Relaxed structures: R3m BaTiO3(11-20) on P41212 SiO2(100)

3 cells of BaTiO3(11-20) on 2 of SiO2(100), with [2-201] along [001]; the film is strained by +0.9% and −1.0% in the plane and +0.2% along its normal. The learned potential PET-MAD placed the film on the substrate, for up to three pairs of terminations. DFT then relaxed up to 6 Å on each side of the interface, with the rest of the substrate held and the rest of the film rigid, and the same atoms of each slab alone.

The strained slab of R3m BaTiO3(11-20) alone (21 Ba, 63 O and 21 Ti atoms), relaxed in r2SCAN+rVV10:
105
Lattice="0 6.8552 0 -9.9073 0 0 0 0 33.6" pbc="T T F"
O -9.16 3.556 7.124
O -7.503 5.933 7.145
O -4.099 3.806 7.164
O -0.776 6.426 7.627
Ba -8.414 1.244 8.142
O -3.47 1.313 8.069
Ba -1.591 3.887 8.052
Ti -8.098 4.567 8.099
Ba -5.136 5.985 8.122
O -6.59 3.48 8.309
Ti -4.79 2.761 8.368
Ti -1.925 0.41 8.626
O -5.846 1.299 9.661
O -0.935 1.525 9.655
O -2.596 5.954 9.706
O -4.172 3.646 9.821
O -9.235 3.806 9.788
O -7.506 5.961 9.829
Ti -6.569 0.227 11.009
O -8.404 1.475 11.082
Ti -9.84 2.665 11.114
O -5.045 5.968 11.14
Ba -6.647 3.676 11.157
O -1.779 3.744 11.167
Ti -3.279 4.823 11.24
Ba -9.882 6.019 11.205
Ba -3.409 1.425 11.263
O -5.847 1.445 12.548
O -2.585 5.982 12.541
O -0.968 1.389 12.58
O -9.205 3.698 12.561
O -4.197 3.721 12.595
O -7.552 5.974 12.62
Ti -1.59 0.296 13.986
Ba -8.284 1.426 13.987
O -3.453 1.432 13.988
Ti -4.892 2.581 13.986
O -6.755 3.717 13.988
Ba -1.679 3.711 13.987
Ti -8.194 4.866 13.986
Ba -4.982 5.996 13.987
O -0.15 6.003 13.988
O -5.903 1.402 15.42
O -0.95 1.403 15.389
O -9.206 3.687 15.42
O -4.252 3.688 15.389
O -7.555 5.973 15.389
O -2.601 5.972 15.42
Ti -6.543 0.296 16.82
O -8.406 1.432 16.821
Ba -3.33 1.426 16.82
Ti -9.846 2.581 16.82
Ba -6.633 3.711 16.82
O -1.801 3.717 16.821
Ti -3.241 4.866 16.82
O -5.104 6.003 16.821
Ba -0.028 5.996 16.82
O -5.904 1.403 18.222
O -9.206 3.688 18.222
O -2.601 5.973 18.222
O -0.95 1.402 18.253
O -4.252 3.687 18.253
O -7.555 5.972 18.253
Ti -1.59 0.296 19.652
Ba -8.284 1.426 19.653
O -3.453 1.432 19.654
Ti -4.892 2.581 19.652
O -6.755 3.717 19.654
Ba -1.679 3.711 19.653
Ti -8.194 4.866 19.652
Ba -4.982 5.996 19.653
O -0.15 6.003 19.654
O -5.903 1.402 21.086
O -0.95 1.403 21.055
O -9.206 3.687 21.086
O -4.252 3.688 21.055
O -7.555 5.973 21.055
O -2.601 5.972 21.086
Ti -6.543 0.315 22.506
O -8.392 1.442 22.502
Ba -3.341 1.42 22.453
Ti -9.846 2.6 22.506
Ba -6.643 3.705 22.453
O -1.787 3.727 22.502
Ti -3.241 4.885 22.506
O -5.09 6.012 22.502
Ba -0.038 5.99 22.453
O -0.951 1.383 23.808
O -4.253 3.668 23.808
O -7.556 5.953 23.808
O -5.968 1.33 23.972
O -9.271 3.615 23.972
O -2.666 5.9 23.972
Ti -1.553 0.431 25.221
Ti -4.855 2.716 25.221
Ti -8.158 5.001 25.221
O -3.491 1.338 25.302
O -6.794 3.624 25.302
O -0.189 5.909 25.302
Ba -8.332 1.43 25.456
Ba -1.727 3.715 25.456
Ba -5.03 6 25.456
O -0.922 1.452 26.481
O -4.224 3.737 26.481
O -7.527 6.022 26.481

The interface (21 Ba, 127 O, 32 Si and 21 Ti atoms), relaxed in r2SCAN+rVV10:
201
Lattice="0 6.8552 0 -9.9073 0 0 0 0 53.76" pbc="T T F"
O -6.232 0.324 6.778
O -1.278 0.324 6.778
Si -5.951 0.175 8.255
Si -0.997 0.175 8.255
O -9.335 6.581 8.725
O -4.381 6.581 8.725
O -6.78 5.717 9.037
O -1.826 5.717 9.037
O -6.258 1.395 9.325
O -1.304 1.395 9.325
Si -8.303 5.606 9.33
Si -3.35 5.606 9.33
O -8.747 4.533 10.378
O -3.793 4.533 10.378
Si -6.527 1.703 10.863
Si -1.573 1.703 10.863
O -8.092 2.079 11.098
O -3.138 2.079 11.098
O -5.633 2.967 11.343
O -0.68 2.967 11.343
Si -9.031 3.332 11.454
Si -4.078 3.332 11.454
O -6.164 0.414 11.777
O -1.21 0.414 11.777
O -8.733 3.877 12.928
O -3.779 3.877 12.928
Si -5.918 0 13.323
Si -0.964 0 13.323
O -9.338 6.405 13.533
O -4.385 6.405 13.533
O -6.862 5.591 13.661
O -1.908 5.591 13.661
Si -8.395 5.141 13.871
Si -3.441 5.141 13.871
O -6.256 1.264 14.267
O -1.303 1.264 14.267
O -8.605 4.691 15.405
O -3.651 4.691 15.405
Si -6.466 1.714 15.8
Si -1.513 1.714 15.8
O -7.999 2.164 16.01
O -3.046 2.164 16.01
O -5.523 2.978 16.138
O -0.569 2.978 16.138
Si -8.943 3.428 16.348
Si -3.989 3.428 16.348
O -6.128 0.45 16.744
O -1.174 0.45 16.744
O -8.733 3.877 17.881
O -3.779 3.877 17.881
Si -5.918 0 18.277
Si -0.964 0 18.277
O -9.338 6.405 18.487
O -4.385 6.405 18.487
O -6.862 5.591 18.615
O -1.908 5.591 18.615
Si -8.395 5.141 18.825
Si -3.441 5.141 18.825
O -6.256 1.264 19.221
O -1.303 1.264 19.221
O -8.605 4.691 20.358
O -3.651 4.691 20.358
Si -6.466 1.714 20.754
Si -1.513 1.714 20.754
O -7.999 2.164 20.964
O -3.046 2.164 20.964
O -5.523 2.978 21.092
O -0.569 2.978 21.092
Si -8.943 3.428 21.302
Si -3.989 3.428 21.302
O -6.097 0.548 21.81
O -1.184 0.56 21.826
O -8.674 3.82 22.833
O -3.744 3.82 22.835
O -9.092 6.387 23.09
O -4.141 6.373 23.218
Si -5.713 6.747 23.237
Si -0.76 6.728 23.219
O -6.637 5.421 23.388
O -1.679 5.398 23.358
Si -8.208 5.148 23.619
Si -3.239 5.109 23.658
O -5.951 0.803 24.538
O -0.922 0.697 24.592
O -2.935 2.159 25.204
O -3.448 4.762 25.225
O -8.535 4.885 25.184
O -7.879 2.289 25.307
O -0.477 3.051 25.649
Si -1.448 1.738 25.709
Si -6.417 1.734 25.757
O -5.371 2.998 25.862
Si -3.78 3.336 25.932
Si -8.838 3.458 25.888
O -6.545 1.121 27.246
O -1.469 1.164 27.227
O -3.281 3.403 27.456
O -8.489 3.587 27.451
O -4.956 5.663 27.564
Ba -2.475 5.777 28.449
Ti -5.586 6.842 28.614
Ba -8.964 1.163 28.706
Ba -5.711 3.449 28.72
O -4.099 1.102 28.807
Ti -2.32 2.357 28.854
O -0.859 3.476 28.853
O -7.532 5.723 28.857
Ti -8.926 4.563 29.044
O -1.613 1.146 30.098
O -0.063 5.766 30.06
O -6.645 1.208 30.214
O -8.25 3.441 30.246
O -3.269 3.418 30.177
O -4.926 5.683 30.258
Ti -3.975 4.622 31.54
Ti -0.686 0.014 31.602
O -9.108 1.118 31.56
Ba -4.036 1.144 31.562
Ti -7.222 2.241 31.619
O -5.78 3.401 31.614
Ba -0.785 3.433 31.646
Ba -7.282 5.735 31.633
O -2.468 5.704 31.573
O -9.889 5.728 32.931
O -6.594 1.14 33.012
O -1.617 1.137 32.994
O -8.258 3.443 33.046
O -3.26 3.424 32.999
O -4.919 5.724 33.045
Ba -8.978 1.137 34.421
O -4.147 1.131 34.422
Ti -2.284 2.267 34.421
Ba -5.676 3.422 34.421
O -0.845 3.416 34.422
Ti -8.889 4.552 34.421
O -7.449 5.701 34.422
Ba -2.373 5.707 34.421
Ti -5.587 6.838 34.421
O -1.644 1.16 35.823
O -8.249 3.445 35.823
O -4.947 5.73 35.823
O -6.598 1.161 35.854
O -3.295 3.446 35.854
O -9.9 5.731 35.854
O -9.101 1.131 37.255
Ba -4.025 1.137 37.254
Ti -7.238 2.267 37.254
O -5.798 3.416 37.255
Ba -0.722 3.422 37.254
Ti -3.935 4.552 37.254
Ba -7.327 5.707 37.254
O -2.496 5.701 37.255
Ti -0.633 6.838 37.254
O -6.598 1.16 38.656
O -1.644 1.161 38.687
O -8.249 3.446 38.687
O -3.296 3.445 38.656
O -9.9 5.73 38.656
O -4.947 5.731 38.687
Ba -8.978 1.137 40.087
O -4.147 1.131 40.088
Ti -2.284 2.267 40.087
Ba -5.676 3.422 40.087
O -0.845 3.416 40.088
Ti -8.889 4.552 40.087
O -7.449 5.701 40.088
Ba -2.373 5.707 40.087
Ti -5.587 6.838 40.087
O -6.598 1.161 41.52
O -1.644 1.16 41.489
O -8.249 3.445 41.489
O -3.295 3.446 41.52
O -9.9 5.731 41.52
O -4.947 5.73 41.489
O -9.087 1.121 42.936
Ba -4.035 1.143 42.888
Ti -7.237 2.248 42.94
O -5.784 3.406 42.936
Ba -0.733 3.428 42.888
Ti -3.935 4.533 42.94
Ba -7.338 5.713 42.888
O -2.482 5.691 42.936
Ti -0.633 6.818 42.94
O -1.645 1.18 44.242
O -8.25 3.465 44.242
O -4.948 5.75 44.242
O -6.663 1.233 44.406
O -3.36 3.518 44.406
O -0.058 5.803 44.406
O -4.186 1.225 45.736
Ti -2.247 2.132 45.655
O -0.883 3.51 45.736
Ti -8.852 4.417 45.655
O -7.488 5.795 45.736
Ti -5.55 6.702 45.655
Ba -9.027 1.133 45.89
Ba -5.724 3.418 45.89
Ba -2.422 5.704 45.89
O -1.617 1.111 46.916
O -8.221 3.396 46.916
O -4.919 5.681 46.916
